Relaxed point defects in Te3SnCa2 (P-3m1)

Each is one defect in a periodic cell, named by the atoms that it adds and removes. Nearby atoms may have rearranged, and its site needn't be the most stable one. Unless it was free, the lattice is the bulk crystal's, which may come from another functional.

One interstitial H atom (Ca28HSn14Te42, charge +1), loosely relaxed in r2SCAN:
85
Lattice="9.0281 7.8186 0 11.2852 -3.9093 0 4.5141 0 -22.1864" pbc="T T T"
Te 9.023 0.001 -22.166
Te 13.533 -0.016 -22.181
Te 18.044 -0.002 -22.18
Te 11.287 3.909 -22.174
Te 15.793 3.909 -22.172
Te 20.318 3.907 -22.18
Te 13.543 7.803 -22.167
Sn 9.027 2.625 -20.353
Sn 11.264 -1.267 -20.266
Sn 15.842 -1.332 -20.268
Sn 13.531 2.646 -20.342
Sn 18.008 2.607 -20.324
Sn 22.546 2.567 -20.317
Sn 15.799 6.486 -20.337
Te 13.54 -2.586 -18.481
Te 6.763 1.329 -18.473
Te 11.279 1.311 -18.478
Te 15.8 1.311 -18.472
Te 20.311 1.325 -18.472
Te 13.539 5.222 -18.469
Te 18.056 5.221 -18.473
Ca 4.509 0.012 -16.594
Ca 9.026 0.008 -16.594
Ca 13.54 0.003 -16.599
Ca 18.055 0.012 -16.592
Ca 11.276 3.92 -16.596
Ca 15.799 3.914 -16.593
Ca 20.319 3.919 -16.597
Te 6.771 -1.3 -14.776
Te 11.281 -1.297 -14.778
Te 15.794 -1.301 -14.775
Te 9.025 2.609 -14.776
Te 13.539 2.607 -14.78
Te 18.06 2.615 -14.772
Te 11.282 6.517 -14.775
Ca 13.54 -2.608 -12.928
Ca 6.767 1.306 -12.926
Ca 11.284 1.305 -12.925
Ca 15.795 1.3 -12.932
Ca 9.027 5.215 -12.922
Ca 13.539 5.212 -12.928
Ca 18.059 5.214 -12.923
Te 4.513 -0.003 -11.085
Te 9.027 0.001 -11.093
Te 13.539 -0.012 -11.09
Te 18.048 0.005 -11.092
Te 11.284 3.911 -11.095
Te 15.796 3.901 -11.094
Te 20.319 3.914 -11.079
Ca 6.778 -1.313 -9.264
Ca 15.801 -1.309 -9.258
Ca 9.012 2.613 -9.273
Ca 13.535 2.588 -9.277
Ca 18.055 2.608 -9.256
Ca 11.293 6.508 -9.257
Ca 11.276 -1.299 -9.248
Te 13.555 -2.604 -7.376
Te 6.762 1.286 -7.406
Te 11.247 1.325 -7.425
Te 15.791 1.291 -7.406
Te 9.039 5.218 -7.415
Te 13.55 5.164 -7.427
Te 18.055 5.204 -7.4
Ca 4.56 -0.137 -5.617
Ca 9.021 -0.016 -5.574
Ca 13.455 0.094 -5.623
Ca 6.797 3.911 -5.624
Ca 11.266 3.909 -5.569
Ca 15.813 3.882 -5.572
Ca 20.304 3.898 -5.565
H 3.425 1.979 -4.998
Te 6.784 -1.334 -3.688
Te 11.295 -1.307 -3.71
Te 4.481 2.57 -3.741
Te 9.01 2.585 -3.705
Te 13.534 2.609 -3.692
Te 18.054 2.567 -3.703
Te 11.29 6.501 -3.705
Sn 9.058 -2.64 -1.836
Sn 11.289 1.296 -1.845
Sn 9.018 5.189 -1.843
Sn 13.517 5.231 -1.832
Sn 6.898 1.168 -1.707
Sn 2.182 1.251 -1.73
Sn 15.749 1.452 -1.701

One interstitial H atom (Ca28HSn14Te42, charge -1), loosely relaxed in r2SCAN:
85
Lattice="9.0281 7.8186 0 11.2852 -3.9093 0 4.5141 0 -22.1864" pbc="T T T"
Te 24.805 3.913 -22.184
Te 13.568 0.003 -22.128
Te 11.278 3.89 -22.125
Te 15.785 3.92 -22.13
Te 20.321 3.9 -22.113
Sn 11.193 -1.254 -20.367
Sn 15.808 -1.324 -20.364
Sn 18.06 2.516 -20.366
Sn 8.988 2.612 -20.362
Sn 22.65 2.67 -20.357
Sn 15.813 6.541 -20.376
Sn 13.544 2.612 -20.299
Te 13.572 -2.592 -18.441
Te 6.774 1.315 -18.444
Te 11.277 1.323 -18.444
Te 15.8 1.311 -18.439
Te 20.296 1.301 -18.442
Te 13.552 5.229 -18.438
Te 18.051 5.25 -18.449
Ca 4.514 0.013 -16.605
Ca 9.03 0.004 -16.609
Ca 13.54 0.001 -16.613
Ca 18.062 0.01 -16.605
Ca 11.277 3.924 -16.618
Ca 15.811 3.926 -16.615
Ca 20.317 3.92 -16.634
Te 6.773 -1.3 -14.752
Te 11.284 -1.306 -14.757
Te 9.029 2.606 -14.756
Te 13.543 2.61 -14.769
Te 18.061 2.619 -14.757
Te 11.283 6.519 -14.76
Te 15.798 -1.294 -14.749
Ca 13.54 -2.606 -12.921
Ca 6.771 1.309 -12.926
Ca 11.285 1.301 -12.933
Ca 15.801 1.316 -12.924
Ca 9.033 5.213 -12.93
Ca 13.544 5.207 -12.925
Ca 18.05 5.212 -12.917
Te 4.527 -0.004 -11.092
Te 9.015 0.01 -11.079
Te 13.537 0.015 -11.094
Te 6.787 3.92 -11.078
Te 11.287 3.89 -11.081
Te 15.795 3.906 -11.06
Te 20.306 3.899 -11.093
Ca 11.255 -1.309 -9.271
Ca 15.806 -1.277 -9.275
Ca 11.306 6.49 -9.273
Ca 6.77 -1.305 -9.208
Ca 9.031 2.603 -9.211
Ca 13.538 2.602 -9.207
Ca 18.062 2.607 -9.207
Te 13.541 -2.611 -7.549
Te 11.291 1.238 -7.397
Te 6.713 1.326 -7.403
Te 15.783 1.29 -7.378
Te 9.085 5.24 -7.397
Te 13.543 5.224 -7.375
Te 18.072 5.198 -7.372
Ca 8.911 0.023 -5.593
Ca 11.319 3.783 -5.59
Ca 6.848 3.983 -5.596
Ca 13.552 -0.2 -5.482
Ca 4.342 0.073 -5.476
Ca 15.798 3.896 -5.526
Ca 20.475 3.995 -5.479
H 13.554 -2.607 -4.545
Te 6.689 -1.304 -3.701
Te 11.041 -1.169 -3.673
Te 13.569 2.499 -3.699
Te 9.013 2.596 -3.698
Te 4.767 2.715 -3.66
Te 18.116 2.656 -3.703
Te 11.287 6.204 -3.655
Sn 2.257 1.297 -2.572
Sn 8.99 -2.612 -1.765
Sn 6.821 1.287 -1.762
Sn 11.279 1.341 -1.775
Sn 15.833 1.327 -1.767
Sn 8.993 5.171 -1.773
Sn 13.586 5.162 -1.77
Te 4.514 -0.021 0.002
Te 13.55 0.007 -0.006
